Relaxed crystal structures

Ba2ErCl7 (P21/c), relaxed in r2SCAN+rVV10:
{"group": "P2_1/c", "cell": {"a": 6.741, "b": 15.461, "c": 10.462, "beta": 90.56}, "sites": [["Ba", "4e", 0.2363, 0.061, 0.3236], ["Ba", "4e", 0.2367, 0.72, 0.4506], ["Er", "4e", 0.2827, 0.1269, 0.7819], ["Cl", "4e", 0.0116, 0.243, 0.3022], ["Cl", "4e", 0.013, 0.105, 0.5859], ["Cl", "4e", 0.2093, 0.5408, 0.2862], ["Cl", "4e", 0.2111, 0.1395, 0.0294], ["Cl", "4e", 0.3683, 0.5701, 0.6225], ["Cl", "4e", 0.4999, 0.2284, 0.2961], ["Cl", "4e", 0.4979, 0.6044, 0.9287]]}

ErCl3 (C2/m), relaxed in r2SCAN+rVV10:
{"group": "C2/m", "cell": {"a": 6.74, "b": 11.635, "c": 6.32, "beta": 110.65}, "sites": [["Er", "4g", 0, 0.1663, 0], ["Cl", "4i", 0.2205, 0, 0.2508], ["Cl", "8j", 0.2414, 0.1779, 0.7561]]}

ErCl3 (Fddd), relaxed in r2SCAN+rVV10:
{"group": "Fddd", "origin": 2, "cell": {"a": 7.389, "b": 10.926, "c": 23.45}, "sites": [["Er", "16g", 0.125, 0.125, 0.7073], ["Cl", "16e", 0.8623, 0.125, 0.125], ["Cl", "32h", 0.6227, 0.3628, 0.0351]]}

ErCl3 (P42/mnm), relaxed in r2SCAN+rVV10:
{"group": "P4_2/mnm", "cell": {"a": 6.245, "c": 11.407}, "sites": [["Er", "4e", 0, 0, 0.329], ["Cl", "4f", 0.3037, 0.3037, 0], ["Cl", "8j", 0.2952, 0.2952, 0.3346]]}

ErCl3 (Pnnm), relaxed in r2SCAN+rVV10:
{"group": "Pnnm", "cell": {"a": 6.049, "b": 6.373, "c": 11.332}, "sites": [["Er", "4e", 0, 0, 0.328], ["Cl", "4g", 0.2672, 0.3405, 0], ["Cl", "8h", 0.2524, 0.3329, 0.3338]]}

ErCl3 (I4/m), relaxed in r2SCAN+rVV10:
{"group": "I4/m", "cell": {"a": 13.393, "c": 11.579}, "sites": [["Er", "16i", 0.346, 0.1688, 0.332], ["Cl", "8h", 0.1463, 0.2018, 0], ["Cl", "16i", 0.1519, 0.1853, 0.3166], ["Cl", "8h", 0.5401, 0.1731, 0], ["Cl", "16i", 0.5397, 0.1569, 0.3367]]}

ErCl3 (C2/m), relaxed in r2SCAN+rVV10:
{"group": "C2/m", "cell": {"a": 18.459, "b": 11.471, "c": 12.402, "beta": 129.18}, "sites": [["Er", "8j", 0.1436, 0.1692, 0.4614], ["Er", "8j", 0.1594, 0.3306, 0.8253], ["Cl", "4i", 0.1305, 0, 0.5893], ["Cl", "4i", 0.1613, 0, 0.3391], ["Cl", "4i", 0.2222, 0, 0.0952], ["Cl", "4i", 0.4579, 0, 0.2458], ["Cl", "8j", 0.0354, 0.169, 0.7457], ["Cl", "8j", 0.1223, 0.3326, 0.5848], ["Cl", "8j", 0.175, 0.3233, 0.3416], ["Cl", "8j", 0.208, 0.3223, 0.0742]]}

ErCl3 (C2/m), relaxed in r2SCAN:
{"group": "C2/m", "cell": {"a": 18.863, "b": 11.56, "c": 6.487, "beta": 96.44}, "sites": [["Er", "8j", 0.1619, 0.1701, 0.0514], ["Er", "4h", 0, 0.3296, 0.5], ["Cl", "4i", 0.0896, 0, 0.8622], ["Cl", "8j", 0.0816, 0.328, 0.8547], ["Cl", "4i", 0.2339, 0, 0.2403], ["Cl", "8j", 0.2494, 0.3234, 0.2319], ["Cl", "8j", 0.0824, 0.1742, 0.358], ["Cl", "4i", 0.5747, 0, 0.3696]]}

ErCl3 (C2/m), relaxed in r2SCAN+rVV10:
{"group": "C2/m", "cell": {"a": 18.488, "b": 11.45, "c": 17.437, "beta": 113.89}, "sites": [["Er", "4g", 0, 0.3299, 0], ["Er", "8j", 0.2485, 0.1695, 0.1754], ["Er", "8j", 0.9462, 0.1697, 0.2209], ["Er", "8j", 0.1935, 0.3305, 0.3947], ["Cl", "4i", 0.211, 0, 0.2529], ["Cl", "4i", 0.985, 0, 0.1449], ["Cl", "8j", 0.2033, 0.3327, 0.2499], ["Cl", "8j", 0.9898, 0.3335, 0.1451], ["Cl", "4i", 0.2881, 0, 0.1002], ["Cl", "4i", 0.9053, 0, 0.295], ["Cl", "8j", 0.3023, 0.3252, 0.1035], ["Cl", "8j", 0.8917, 0.3241, 0.2933], ["Cl", "8j", 0.0848, 0.1692, 0.3458], ["Cl", "8j", 0.1083, 0.1688, 0.0522], ["Cl", "4i", 0.59, 0, 0.3514], ["Cl", "4i", 0.6028, 0, 0.05], ["Cl", "4i", 0.2037, 0, 0.5571], ["Cl", "8j", 0.1934, 0.3223, 0.5446]]}
